Relaxed surfaces of Sr2HgBi (P4/mmm)

Miller indices refer to the conventional cell with roughly a = 5.5 Å, c = 4.5 Å. A slab's termination, or an adsorbate's site, needn't be the most stable one. Unless it was free, the lattice is the bulk crystal's, which may come from another functional.

A (100) slab (3 Bi, 3 Hg and 6 Sr atoms), relaxed in r2SCAN+rVV10 with the first 4 atoms held:
12
Lattice="4.401 0 0 0 5.4496 0 0 0 29.0241" pbc="T T F"
Sr 2.2 0 13.15
Bi 0 2.725 13.15
Hg 0 0 15.874
Sr 2.2 2.725 15.874
Sr 2.2 0 7.483
Bi 0 2.725 7.736
Hg 0 0 10.29
Sr 2.2 2.725 10.399
Sr 2.2 0 18.569
Bi 0 2.725 18.689
Hg 0 0 21.238
Sr 2.2 2.725 21.375

A (111) slab (5 Bi, 5 Hg and 10 Sr atoms), relaxed in r2SCAN+rVV10:
20
Lattice="7.0048 0 0 2.765 6.436 0 0 0 26.9967" pbc="T T F"
Bi 4.909 3.234 7.659
Sr 8.335 3.156 7.741
Sr 6.19 6.412 7.741
Hg 9.737 6.414 7.803
Bi 2.087 1.375 10.583
Sr 5.581 1.391 10.608
Sr 3.481 4.578 10.608
Hg 6.961 4.586 10.569
Hg 4.24 2.793 13.498
Sr 7.742 2.793 13.498
Sr 5.622 6.011 13.498
Bi 9.125 6.011 13.498
Hg 1.518 1 16.428
Sr 4.999 1.008 16.389
Sr 2.899 4.195 16.389
Bi 6.392 4.211 16.414
Hg 8.512 5.608 19.194
Bi 3.571 2.352 19.337
Sr 7.15 2.43 19.255
Sr 5.055 5.61 19.255

A (311) slab (7 Bi, 7 Hg and 14 Sr atoms), relaxed in r2SCAN+rVV10:
28
Lattice="7.0048 0 0 -1.2903 11.6278 0 0 0 25.0281" pbc="T T F"
Sr 3.131 5.983 7.634
Bi -0.355 5.744 7.834
Hg 0.007 0.066 7.934
Sr 3.583 0.146 7.859
Sr -0.021 8.826 9.156
Bi 3.545 8.922 9.241
Sr 0.657 2.996 9.295
Hg 4.197 3.109 9.267
Hg 1.469 6.085 10.696
Bi 2.007 0.204 10.867
Sr 4.946 6.095 10.939
Sr 5.507 0.257 11.083
Sr 2.857 3.26 12.514
Bi 6.36 3.26 12.514
Sr 2.212 9.074 12.514
Hg 5.714 9.074 12.514
Sr 0.207 6.263 13.946
Sr 0.768 0.425 14.09
Bi 3.707 6.316 14.161
Hg 4.246 0.434 14.332
Sr 5.058 3.523 15.733
Hg 1.518 3.411 15.761
Bi 0.879 9.225 15.788
Sr 4.445 9.322 15.872
Hg 5.708 6.454 17.094
Bi 6.069 0.775 17.194
Sr 2.132 6.373 17.169
Sr 2.583 0.537 17.394

A (101) slab (10 Bi, 10 Hg and 20 Sr atoms), relaxed in r2SCAN+rVV10:
40
Lattice="7.0048 0 0 0 10.8993 0 0 0 32.5195" pbc="T T F"
Sr 3.923 0 7.712
Hg 0.415 0 8.027
Bi 5.054 2.595 9.272
Bi 5.054 8.304 9.272
Sr 1.604 2.841 9.496
Sr 1.604 8.059 9.496
Sr 5.997 5.45 10.945
Hg 2.926 0 11.046
Sr 6.42 0 11.252
Hg 2.563 5.45 11.282
Sr 4.169 2.695 12.834
Bi 0.647 2.827 12.818
Bi 0.647 8.072 12.818
Sr 4.169 8.204 12.834
Sr 2.024 0 14.539
Hg 5.557 5.45 14.5
Hg 5.53 0 14.575
Sr 2.056 5.45 14.595
Bi 3.41 2.725 16.26
Sr 6.913 2.725 16.26
Bi 3.41 8.174 16.26
Sr 6.913 8.174 16.26
Sr 4.765 0 17.924
Hg 1.29 5.45 17.945
Hg 1.264 0 18.02
Sr 4.797 5.45 17.98
Bi 6.173 2.622 19.701
Sr 2.651 2.754 19.686
Sr 2.651 8.145 19.686
Bi 6.173 8.277 19.701
Hg 4.257 0 21.237
Sr 0.401 5.45 21.268
Hg 3.894 5.45 21.474
Sr 0.823 0 21.574
Sr 5.216 2.609 23.023
Sr 5.216 8.29 23.023
Bi 1.767 2.854 23.248
Bi 1.767 8.045 23.248
Hg 6.406 5.45 24.493
Sr 2.897 5.45 24.807
